Relaxed structures: F-43m ZnS(100) on Fm-3m NaH(100)

4 cells of ZnS(100) on 5 of NaH(100), with [01-1] along [01-3]; the film is strained by −0.9% and −0.9% in the plane and +1.2% along its normal. The learned potential PET-MAD placed the film on the substrate, for up to three pairs of terminations. DFT then relaxed up to 6 Å on each side of the interface, with the rest of the substrate held and the rest of the film rigid, and the same atoms of each slab alone.

The interface (40 H, 40 Na, 28 S and 28 Zn atoms), relaxed in r2SCAN+rVV10:
136
Lattice="3.3651 6.7302 0 -6.7302 3.3651 0 0 0 50.4" pbc="T T F"
H -0.002 0.004 7.167
Na -1.68 1.683 7.188
H -3.367 3.369 7.167
H -0.002 3.369 7.167
Na -5.045 5.048 7.188
Na -1.68 5.048 7.188
Na 1.685 5.048 7.188
H -3.367 6.734 7.167
H -0.002 6.734 7.167
Na -1.68 8.413 7.188
H -1.68 1.69 9.563
Na -6.72 3.372 9.557
Na -3.355 3.372 9.557
Na 0.01 3.372 9.557
H -5.045 5.055 9.563
H -1.68 5.055 9.563
H 1.685 5.055 9.563
Na -3.355 6.737 9.557
Na 0.01 6.737 9.557
H -1.68 8.42 9.563
H 0 0 11.931
Na -1.683 1.683 11.931
H -3.365 3.365 11.931
H 0 3.365 11.931
Na -5.048 5.048 11.931
Na -1.683 5.048 11.931
Na 1.683 5.048 11.931
H -3.365 6.73 11.931
H 0 6.73 11.931
Na -1.683 8.413 11.931
Na 0 0 14.31
H -1.683 1.683 14.31
Na -3.365 3.365 14.31
Na 0 3.365 14.31
H -5.048 5.048 14.31
H -1.683 5.048 14.31
H 1.683 5.048 14.31
Na -3.365 6.73 14.31
Na 0 6.73 14.31
H -1.683 8.413 14.31
H 0 0 16.69
Na -1.683 1.683 16.69
H -3.365 3.365 16.69
H 0 3.365 16.69
Na -5.048 5.048 16.69
Na -1.683 5.048 16.69
Na 1.683 5.048 16.69
H -3.365 6.73 16.69
H 0 6.73 16.69
Na -1.683 8.413 16.69
Na 0 0 19.069
H -1.683 1.683 19.069
Na -3.365 3.365 19.069
Na 0 3.365 19.069
H -5.048 5.048 19.069
H -1.683 5.048 19.069
H 1.683 5.048 19.069
Na -3.365 6.73 19.069
Na 0 6.73 19.069
H -1.683 8.413 19.069
Na -1.761 1.694 21.396
H -6.717 3.37 21.404
H -0.013 3.357 21.403
Na -4.969 5.034 21.399
Na 1.681 5.046 21.44
Na -1.643 5.094 21.446
H -3.325 6.701 21.446
H -0.041 6.758 21.441
H -3.365 3.365 21.513
Na -1.722 8.365 21.451
Na -0.194 0.155 23.629
Na 0.188 3.205 23.631
H -1.723 1.846 23.697
H -5.009 4.878 23.703
H 1.678 5.049 23.656
Na -3.361 3.368 23.955
H -1.194 4.892 24.225
H -2.184 8.555 24.23
Na -3.852 6.685 24.582
Na 0.487 6.782 24.587
Zn -1.073 4.475 25.817
Zn -2.292 8.993 25.818
S 0.742 3.431 26.576
S 2.628 6.684 26.576
S -2.874 5.218 26.826
S -0.48 8.272 26.822
Zn 0.003 1.692 27.964
Zn 1.686 5.057 27.988
Zn -3.361 3.379 28.179
Zn -1.675 6.744 28.153
S -1.626 2.527 29.433
S -5.097 4.225 29.433
S 0.039 5.878 29.432
S -3.394 7.606 29.432
Zn -0.824 4.215 30.793
Zn -4.21 5.897 30.778
Zn 0.854 7.586 30.778
Zn -2.533 9.267 30.793
S 0.846 3.376 32.146
S -2.519 5.059 32.146
S 2.528 6.742 32.146
S -0.837 8.424 32.146
Zn 0.004 1.694 33.504
Zn -3.361 3.377 33.504
Zn 1.687 5.059 33.504
Zn -1.678 6.742 33.504
S -1.678 2.535 34.863
S -5.043 4.218 34.863
S 0.004 5.9 34.863
S -3.361 7.583 34.863
Zn -0.837 4.218 36.221
Zn -4.202 5.9 36.221
Zn 0.846 7.583 36.221
Zn -2.52 9.265 36.221
S 0.846 3.376 37.58
S -2.519 5.059 37.58
S 2.528 6.742 37.58
S -0.837 8.424 37.58
Zn 0.006 1.693 38.937
Zn -3.359 3.376 38.917
Zn 1.688 5.059 38.917
Zn -1.677 6.741 38.937
S -1.69 2.541 40.291
S -5.03 4.208 40.29
S 0.017 5.891 40.29
S -3.373 7.589 40.291
Zn -0.841 4.22 41.66
Zn -4.205 5.901 41.658
Zn 0.842 7.584 41.658
Zn -2.523 9.267 41.66
S 0.748 3.188 43.063
S -2.42 5.269 43.066
S 2.627 6.951 43.066
S -0.934 8.235 43.063
Zn -3.36 3.388 43.277
Zn 1.688 5.071 43.277

The strained slab of F-43m ZnS(100) alone (28 S and 28 Zn atoms), relaxed in r2SCAN+rVV10:
56
Lattice="3.3651 6.7302 0 -6.7302 3.3651 0 0 0 30.24" pbc="T T F"
Zn -0.84 4.216 6.684
Zn -2.523 9.265 6.685
S 1.046 3.274 6.909
S -2.726 5.16 6.91
S 2.321 6.843 6.91
S -0.636 8.322 6.91
Zn 0.003 1.693 8.313
Zn -3.363 3.375 8.313
Zn 1.684 5.058 8.313
Zn -1.68 6.74 8.313
S -1.675 2.544 9.689
S -5.051 4.204 9.689
S -0.004 5.887 9.689
S -3.357 7.592 9.689
Zn -4.203 5.898 11.037
Zn 0.844 7.58 11.037
Zn -0.838 4.215 11.054
Zn -2.521 9.263 11.054
S 0.844 3.373 12.403
S -2.521 5.055 12.403
S 2.526 6.738 12.403
S -0.839 8.42 12.403
Zn 0.003 1.69 13.761
Zn -3.362 3.373 13.761
Zn 1.685 5.055 13.761
Zn -1.68 6.738 13.761
S -1.68 2.531 15.119
S -5.045 4.214 15.119
S 0.003 5.897 15.119
S -3.362 7.579 15.119
Zn -0.839 4.214 16.478
Zn -4.204 5.897 16.478
Zn 0.844 7.579 16.478
Zn -2.521 9.262 16.478
S 0.844 3.373 17.836
S -2.521 5.055 17.836
S 2.526 6.738 17.836
S -0.839 8.42 17.836
Zn 0.004 1.69 19.193
Zn -3.361 3.372 19.173
Zn 1.687 5.055 19.173
Zn -1.679 6.737 19.193
S -1.692 2.538 20.548
S -5.032 4.204 20.547
S 0.016 5.887 20.547
S -3.374 7.585 20.548
Zn -0.842 4.216 21.916
Zn -4.207 5.897 21.914
Zn 0.841 7.58 21.914
Zn -2.525 9.264 21.916
S 0.747 3.184 23.32
S -2.422 5.265 23.322
S 2.626 6.948 23.322
S -0.936 8.232 23.32
Zn -3.361 3.384 23.534
Zn 1.686 5.067 23.534

The interface (40 H, 40 Na, 28 S and 28 Zn atoms), relaxed in r2SCAN+rVV10:
136
Lattice="3.3651 6.7302 0 -6.7302 3.3651 0 0 0 51.84" pbc="T T F"
H -0.002 0.004 6.559
Na -1.68 1.683 6.58
H -3.367 3.369 6.559
H -0.002 3.369 6.559
Na -5.045 5.048 6.58
Na -1.68 5.048 6.58
Na 1.685 5.048 6.58
H -3.367 6.734 6.559
H -0.002 6.734 6.559
Na -1.68 8.413 6.58
Na -6.72 3.372 8.948
Na -3.355 3.372 8.948
Na 0.01 3.372 8.948
Na -3.355 6.737 8.948
Na 0.01 6.737 8.948
H -1.68 1.69 8.954
H -5.045 5.055 8.954
H -1.68 5.055 8.954
H 1.685 5.055 8.954
H -1.68 8.42 8.954
H 0 0 11.322
Na -1.683 1.683 11.322
H -3.365 3.365 11.322
H 0 3.365 11.322
Na -5.048 5.048 11.322
Na -1.683 5.048 11.322
Na 1.683 5.048 11.322
H -3.365 6.73 11.322
H 0 6.73 11.322
Na -1.683 8.413 11.322
Na 0 0 13.702
H -1.683 1.683 13.702
Na -3.365 3.365 13.702
Na 0 3.365 13.702
H -5.048 5.048 13.702
H -1.683 5.048 13.702
H 1.683 5.048 13.702
Na -3.365 6.73 13.702
Na 0 6.73 13.702
H -1.683 8.413 13.702
H 0 0 16.081
Na -1.683 1.683 16.081
H -3.365 3.365 16.081
H 0 3.365 16.081
Na -5.048 5.048 16.081
Na -1.683 5.048 16.081
Na 1.683 5.048 16.081
H -3.365 6.73 16.081
H 0 6.73 16.081
Na -1.683 8.413 16.081
Na 0 0 18.461
H -1.683 1.683 18.461
Na -3.365 3.365 18.461
Na 0 3.365 18.461
H -5.048 5.048 18.461
H -1.683 5.048 18.461
H 1.683 5.048 18.461
Na -3.365 6.73 18.461
Na 0 6.73 18.461
H -1.683 8.413 18.461
H -0.007 3.352 20.847
Na -5.047 5.041 20.835
Na -1.683 5.035 20.828
Na 1.687 5.053 20.827
H -3.364 6.726 20.802
H 0.01 6.735 20.846
Na -1.68 8.411 20.834
H 0.001 0.014 20.853
Na -1.681 1.678 20.859
H -3.361 3.344 20.854
H 1.722 5.062 23.149
Na -3.363 6.724 23.134
Na 0.025 3.385 23.234
H -1.716 5.024 23.155
H -5.035 5.083 23.198
Na -0.018 6.694 23.236
H -1.688 8.361 23.188
Na -6.711 3.362 23.268
Na -3.373 3.352 23.266
H -1.678 1.674 23.418
S -5.024 3.305 25.893
S 0.034 4.989 25.919
Zn -0.68 3.731 27.536
Zn -4.445 4.62 27.525
Zn 0.756 6.239 27.538
Zn -2.213 8.71 27.524
S 0.825 2.488 28.818
S -2.547 4.166 28.816
S 2.62 5.799 28.818
S -0.753 7.481 28.818
Zn 0.017 0.788 30.186
Zn -3.311 2.45 30.187
Zn 1.74 4.133 30.185
Zn -1.669 5.833 30.183
S -5.012 3.301 31.535
S 0.035 4.984 31.531
S -1.647 1.618 31.551
S -3.329 6.666 31.552
Zn -0.806 3.301 32.899
Zn -4.171 4.984 32.899
Zn 0.877 6.666 32.899
Zn -2.488 8.349 32.899
S 0.877 2.46 34.258
S -2.488 4.142 34.258
S 2.559 5.825 34.258
S -0.806 7.507 34.258
Zn 0.036 0.777 35.616
Zn -3.33 2.46 35.616
Zn 1.718 4.142 35.616
Zn -1.647 5.825 35.616
S -1.647 1.618 36.975
S -5.012 3.301 36.975
S 0.035 4.984 36.975
S -3.33 6.666 36.975
Zn -0.806 3.301 38.333
Zn -4.171 4.984 38.333
Zn 0.877 6.666 38.333
Zn -2.488 8.349 38.333
S 0.877 2.46 39.676
S -2.489 4.142 39.703
S 2.559 5.824 39.703
S -0.806 7.507 39.676
Zn 0.045 0.798 41.045
Zn -3.341 2.438 41.047
Zn 1.707 4.121 41.047
Zn -1.637 5.846 41.045
S -1.646 1.619 42.415
S -5.014 3.301 42.414
S 0.033 4.983 42.414
S -3.329 6.667 42.415
Zn -1.205 3.502 43.697
Zn -3.779 4.789 43.695
Zn 1.269 6.472 43.695
Zn -2.888 8.55 43.697
S -2.493 4.144 45.313
S 2.554 5.827 45.313

The strained slab of F-43m ZnS(100) alone (28 S and 28 Zn atoms), relaxed in r2SCAN+rVV10:
56
Lattice="3.3651 6.7302 0 -6.7302 3.3651 0 0 0 33.6" pbc="T T F"
S -5.019 3.303 7.083
S 0.028 4.985 7.084
Zn -0.601 3.701 8.713
Zn -4.37 4.575 8.713
Zn 0.678 6.257 8.714
Zn -2.283 8.749 8.712
S 0.878 2.456 10.003
S -2.487 4.138 10.003
S 2.561 5.82 10.003
S -0.805 7.504 10.003
Zn 0.014 0.784 11.371
Zn -3.306 2.445 11.372
Zn 1.742 4.127 11.373
Zn -1.669 5.832 11.371
S -1.646 1.614 12.737
S -5.011 3.297 12.716
S 0.036 4.979 12.716
S -3.328 6.661 12.737
Zn -0.804 3.296 14.082
Zn -4.169 4.979 14.082
Zn 0.879 6.661 14.082
Zn -2.487 8.344 14.082
S 0.879 2.455 15.441
S -2.486 4.137 15.441
S 2.561 5.82 15.441
S -0.804 7.502 15.441
Zn 0.037 0.772 16.799
Zn -3.328 2.455 16.799
Zn 1.72 4.137 16.799
Zn -1.645 5.82 16.799
S -1.645 1.613 18.158
S -5.01 3.296 18.158
S 0.037 4.979 18.158
S -3.328 6.661 18.158
Zn -0.804 3.296 19.516
Zn -4.169 4.979 19.516
Zn 0.879 6.661 19.516
Zn -2.487 8.344 19.516
S 0.879 2.455 20.858
S -2.487 4.137 20.885
S 2.561 5.819 20.885
S -0.804 7.503 20.858
Zn 0.047 0.794 22.228
Zn -3.339 2.433 22.23
Zn 1.709 4.116 22.23
Zn -1.635 5.841 22.228
S -1.644 1.615 23.597
S -5.012 3.296 23.597
S 0.035 4.978 23.597
S -3.327 6.662 23.597
Zn -1.203 3.497 24.88
Zn -3.777 4.784 24.878
Zn 1.271 6.467 24.878
Zn -2.886 8.545 24.88
S -2.491 4.139 26.496
S 2.556 5.822 26.496
